Relaxed structures: Cmcm ZrSi2(021) on C2/m BiS2(110)

5 cells of ZrSi2(021) on 2 of BiS2(110), with [1-12] along [1-10]; the film is strained by +4.1% and −4.5% in the plane and +0.0% along its normal. The learned potential PET-MAD placed the film on the substrate, for up to three pairs of terminations. DFT then relaxed up to 6 Å on each side of the interface, with the rest of the substrate held and the rest of the film rigid, and the same atoms of each slab alone.

The interface (48 Bi, 96 S, 80 Si and 40 Zr atoms), relaxed in r2SCAN+rVV10:
264
Lattice="8.1704 0 0 -2.8696 18.5125 0 0 0 50.4" pbc="T T F"
S 6.829 2.927 7.326
S 5.394 12.183 7.326
Bi 3.323 8.253 7.605
Bi 1.888 17.509 7.605
S 3.591 1.164 7.928
Bi -0.183 5.082 7.862
S 2.157 10.42 7.928
Bi -1.618 14.338 7.862
S -1.155 8.549 8.327
S -2.59 17.805 8.327
S 3.645 4.671 8.85
S 2.21 13.927 8.85
S 1.842 3.637 8.893
S 0.408 12.893 8.893
S 5.242 8.962 9.265
S 3.807 18.219 9.265
S 1.815 7.221 9.415
S 0.381 16.477 9.415
Bi 5.506 2.789 9.574
Bi 4.071 12.045 9.574
S 6.703 5.244 10.057
S 5.268 14.5 10.057
Bi 2.113 0.267 10.157
Bi 0.678 9.523 10.157
Bi 4.205 7.103 11.164
Bi 2.771 16.359 11.164
S -0.264 2.041 11.27
S -1.699 11.298 11.27
Bi 0.841 4.345 11.511
Bi -0.594 13.602 11.511
S 4.589 0.166 11.762
S 3.154 9.423 11.762
S -0.126 7.684 12.218
S -1.561 16.94 12.218
S 4.606 3.751 12.443
S 3.172 13.007 12.443
S 2.819 2.737 12.714
S 1.384 11.993 12.714
S 6.139 8.151 12.874
S 4.704 17.408 12.874
S 2.798 6.319 13.394
S 1.363 15.575 13.394
Bi 6.614 2.077 13.721
Bi 5.18 11.333 13.721
S -0.488 4.466 13.894
S -1.922 13.722 13.894
Bi 1.796 8.634 14.088
Bi 0.361 17.89 14.088
Bi 5.186 6.389 14.901
Bi 3.751 15.645 14.901
S 0.733 1.301 15.095
S -0.701 10.557 15.095
Bi 1.802 3.69 15.268
Bi 0.367 12.946 15.268
S 4.184 8.704 15.596
S 2.749 17.96 15.596
S 0.842 6.872 16.115
S -0.592 16.128 16.115
S 5.597 3.03 16.275
S 4.162 12.286 16.275
S 3.81 2.016 16.547
S 2.375 11.272 16.547
S -1.041 7.431 16.707
S -2.476 16.687 16.707
S 3.788 5.598 17.226
S 2.354 14.854 17.226
Bi 7.605 1.356 17.553
Bi 6.17 10.612 17.553
S 0.503 3.745 17.727
S -0.932 13.001 17.727
Bi 2.786 7.913 17.92
Bi 1.351 17.169 17.92
Bi 6.176 5.668 18.734
Bi 4.742 14.925 18.734
S 1.724 0.58 18.927
S 0.289 9.836 18.927
Bi 2.792 2.969 19.101
Bi 1.357 12.225 19.101
S 5.174 7.983 19.428
S 3.739 17.239 19.428
S 1.833 6.151 19.947
S 0.398 15.407 19.947
S 6.588 2.309 20.107
S 5.153 11.565 20.107
S 4.8 1.295 20.379
S 3.365 10.551 20.379
S -0.05 6.71 20.539
S -1.485 15.966 20.539
S 4.779 4.877 21.058
S 3.344 14.134 21.058
Bi 0.425 0.635 21.385
Bi -1.01 9.892 21.385
S 1.494 3.024 21.559
S 0.059 12.28 21.559
Bi 3.777 7.192 21.753
Bi 2.342 16.448 21.753
Bi 7.167 4.947 22.566
Bi 5.732 14.204 22.566
S 1.28 9.116 22.76
S -0.155 18.372 22.76
Bi 3.783 2.248 22.933
Bi 2.348 11.504 22.933
S 6.165 7.262 23.26
S 4.73 16.519 23.26
S 2.824 5.43 23.779
S 1.389 14.686 23.779
S 7.578 1.588 23.94
S 6.144 10.845 23.94
S 4.361 9.846 24.198
S 5.817 0.649 24.445
S -0.488 15.207 24.438
S 0.95 5.824 24.547
S 4.3 13.416 24.813
S 5.961 4.175 25.137
S 2.45 2.349 25.335
Bi -0.039 9.19 25.333
S 1.052 11.546 25.39
Bi -1.471 18.416 25.373
Bi 4.554 6.309 25.647
Bi 3.341 15.744 25.558
S 2.351 8.327 26.326
Bi -1.439 13.45 26.27
S 0.949 17.847 26.373
Bi 4.726 1.913 26.599
Bi 3.447 10.596 26.636
Bi 0.795 4.434 26.96
S 5.726 15.735 27.09
S 2.426 13.883 27.37
S 3.254 4.823 27.473
S -0.02 0.977 27.617
S -1.181 10.225 27.647
S 5.369 8.95 27.715
S 0.015 6.732 28.057
S 0.517 14.153 28.096
Bi 0.412 16.794 28.948
Bi 5.45 6.31 29.275
Bi 1.9 9.174 29.345
Bi 3.763 15.76 29.305
S 2.832 1.212 29.534
Si 0.713 0.842 29.628
S 5.644 3.49 29.731
S 3.167 18.397 29.823
S 2.346 12.259 29.997
S 5.737 13.039 29.967
S 0.806 4.314 30.167
Si 0.231 6.436 30.285
Si -0.403 9.678 30.798
Si -1.576 16.957 30.774
Si -0.561 13.515 30.85
Si 3.336 10.653 31.267
Si 2.608 14.13 31.328
Si 4.333 3.236 31.425
Si 3.796 6.81 31.422
Si 2.061 17.937 31.602
Zr 7.592 0.09 31.913
Zr 7.05 3.812 31.881
Zr 5.86 11.195 31.948
Zr 6.45 7.49 32.004
Zr 5.242 14.78 31.965
Zr 2.767 0.88 32.145
Zr 1.615 8.203 32.19
Zr 1.042 11.869 32.223
Zr 0.499 15.656 32.219
Zr 2.218 4.611 32.308
Si 5.439 1.567 32.871
Si 4.906 5.201 32.906
Si 4.291 8.855 32.873
Si 3.177 16.287 32.938
Si 3.691 12.582 32.952
Si 0.625 2.238 33.132
Si 0.031 5.955 33.167
Si -0.535 9.638 33.201
Si -1.16 13.325 33.247
Si -1.77 17.007 33.189
Si 2.654 2.741 34.189
Si 2.094 6.473 34.216
Si 1.546 10.124 34.194
Si 0.945 13.832 34.185
Si 0.338 17.564 34.179
Si 4.788 10.862 34.529
Si 5.988 3.478 34.561
Si 5.379 7.184 34.561
Si 4.22 14.524 34.569
Si 3.666 18.265 34.563
Zr 0.962 0.413 35.214
Zr 0.411 4.115 35.221
Zr -0.18 7.803 35.221
Zr -0.761 11.502 35.234
Zr -1.336 15.22 35.223
Zr 4.405 1.216 35.475
Zr 3.833 4.912 35.491
Zr 3.245 8.599 35.518
Zr 2.666 12.3 35.522
Zr 2.093 16.024 35.491
Si 7.02 1.862 36.21
Si 6.446 5.564 36.21
Si 5.872 9.267 36.21
Si 5.298 12.969 36.21
Si 4.724 16.672 36.21
Si 2.113 2.567 36.542
Si 1.539 6.269 36.542
Si 0.965 9.972 36.542
Si 0.391 13.675 36.542
Si -0.182 17.377 36.542
Si 4.233 3.101 37.492
Si 3.659 6.803 37.492
Si 3.085 10.506 37.492
Si 2.511 14.208 37.492
Si 1.938 17.911 37.492
Si 8.069 0.105 37.822
Si 7.495 3.807 37.822
Si 6.921 7.51 37.822
Si 6.347 11.212 37.822
Si 5.773 14.915 37.822
Zr 2.519 0.755 38.497
Zr 1.945 4.458 38.497
Zr 1.371 8.16 38.497
Zr 0.797 11.863 38.497
Zr 0.223 15.565 38.497
Zr 5.954 1.559 38.776
Zr 5.38 5.261 38.776
Zr 4.806 8.964 38.776
Zr 4.232 12.666 38.776
Zr 3.658 16.369 38.776
Si 0.388 2.204 39.455
Si -0.186 5.906 39.455
Si -0.76 9.609 39.455
Si -1.334 13.311 39.455
Si -1.907 17.014 39.455
Si 3.627 2.917 39.861
Si 3.053 6.62 39.861
Si 2.479 10.322 39.861
Si 1.905 14.025 39.861
Si 1.331 17.727 39.861
Si 5.764 3.447 40.774
Si 5.19 7.15 40.774
Si 4.616 10.852 40.774
Si 4.042 14.555 40.774
Si 3.468 18.257 40.774
Si 1.511 0.474 41.149
Si 0.937 4.176 41.149
Si 0.363 7.879 41.149
Si -0.21 11.582 41.149
Si -0.784 15.284 41.149
Zr 4.152 1.137 41.847
Zr 3.578 4.84 41.847
Zr 3.004 8.542 41.847
Zr 2.43 12.245 41.847
Zr 1.856 15.947 41.847
Zr 7.523 1.909 42.054
Zr 6.949 5.611 42.054
Zr 6.375 9.314 42.054
Zr 5.801 13.016 42.054
Zr 5.227 16.719 42.054
Si 1.904 2.479 42.62
Si 1.33 6.181 42.62
Si 0.756 9.884 42.62
Si 0.182 13.586 42.62
Si -0.392 17.289 42.62
Si 5.548 3.401 43.105
Si 4.974 7.103 43.105
Si 4.4 10.806 43.105
Si 3.826 14.508 43.105
Si 3.252 18.211 43.105

The strained slab of Cmcm ZrSi2(021) alone (80 Si and 40 Zr atoms), relaxed in r2SCAN+rVV10:
120
Lattice="8.1704 0 0 -2.8696 18.5125 0 0 0 25.6" pbc="T T F"
Si 0.82 2.291 6.705
Si 0.246 5.993 6.705
Si -0.328 9.696 6.705
Si -0.902 13.398 6.705
Si -1.476 17.101 6.705
Si 4.441 3.197 7.118
Si 3.867 6.899 7.118
Si 3.293 10.602 7.118
Si 2.719 14.304 7.118
Si 2.145 18.007 7.118
Zr 7.573 0.076 7.777
Zr 6.999 3.779 7.777
Zr 6.425 7.481 7.777
Zr 5.851 11.184 7.777
Zr 5.277 14.886 7.777
Zr 2.752 0.832 7.988
Zr 2.178 4.535 7.988
Zr 1.605 8.237 7.988
Zr 1.031 11.94 7.988
Zr 0.457 15.642 7.988
Si 5.395 1.516 8.61
Si 4.821 5.219 8.61
Si 4.247 8.921 8.61
Si 3.673 12.624 8.61
Si 3.099 16.326 8.61
Si 0.614 2.253 9.029
Si 0.041 5.956 9.029
Si -0.533 9.658 9.029
Si -1.107 13.361 9.029
Si -1.681 17.064 9.029
Si 2.74 2.763 9.949
Si 2.166 6.465 9.949
Si 1.592 10.168 9.949
Si 1.018 13.87 9.949
Si 0.444 17.573 9.949
Si 5.949 3.451 10.342
Si 5.375 7.153 10.342
Si 4.801 10.856 10.342
Si 4.227 14.558 10.342
Si 3.653 18.261 10.342
Zr 0.968 0.411 11.016
Zr 0.395 4.114 11.016
Zr -0.179 7.816 11.016
Zr -0.753 11.519 11.016
Zr -1.327 15.221 11.016
Zr 4.402 1.22 11.317
Zr 3.828 4.922 11.317
Zr 3.254 8.625 11.317
Zr 2.68 12.327 11.317
Zr 2.106 16.03 11.317
Si 7.021 1.872 11.995
Si 6.448 5.575 11.995
Si 5.874 9.277 11.995
Si 5.3 12.98 11.995
Si 4.726 16.682 11.995
Si 2.115 2.577 12.327
Si 1.541 6.28 12.327
Si 0.967 9.982 12.327
Si 0.393 13.685 12.327
Si -0.181 17.387 12.327
Si 4.235 3.111 13.276
Si 3.661 6.813 13.276
Si 3.087 10.516 13.276
Si 2.513 14.218 13.276
Si 1.939 17.921 13.276
Si 8.07 0.115 13.606
Si 7.497 3.817 13.606
Si 6.923 7.52 13.606
Si 6.349 11.222 13.606
Si 5.775 14.925 13.606
Zr 2.52 0.765 14.282
Zr 1.946 4.468 14.282
Zr 1.372 8.171 14.282
Zr 0.798 11.873 14.282
Zr 0.224 15.576 14.282
Zr 5.955 1.569 14.561
Zr 5.381 5.272 14.561
Zr 4.807 8.974 14.561
Zr 4.234 12.677 14.561
Zr 3.66 16.379 14.561
Si 0.39 2.214 15.239
Si -0.184 5.917 15.239
Si -0.758 9.619 15.239
Si -1.332 13.322 15.239
Si -1.906 17.024 15.239
Si 3.628 2.927 15.645
Si 3.054 6.63 15.645
Si 2.481 10.332 15.645
Si 1.907 14.035 15.645
Si 1.333 17.737 15.645
Si 5.765 3.458 16.559
Si 5.191 7.16 16.559
Si 4.617 10.863 16.559
Si 4.043 14.565 16.559
Si 3.469 18.268 16.559
Si 1.513 0.484 16.934
Si 0.939 4.187 16.934
Si 0.365 7.889 16.934
Si -0.209 11.592 16.934
Si -0.783 15.294 16.934
Zr 4.153 1.148 17.632
Zr 3.579 4.85 17.632
Zr 3.005 8.553 17.632
Zr 2.431 12.255 17.632
Zr 1.857 15.958 17.632
Zr 7.524 1.919 17.839
Zr 6.95 5.622 17.839
Zr 6.376 9.324 17.839
Zr 5.803 13.027 17.839
Zr 5.229 16.729 17.839
Si 1.905 2.489 18.404
Si 1.331 6.192 18.404
Si 0.757 9.894 18.404
Si 0.183 13.597 18.404
Si -0.391 17.299 18.404
Si 5.549 3.411 18.889
Si 4.975 7.114 18.889
Si 4.401 10.816 18.889
Si 3.827 14.519 18.889
Si 3.253 18.221 18.889
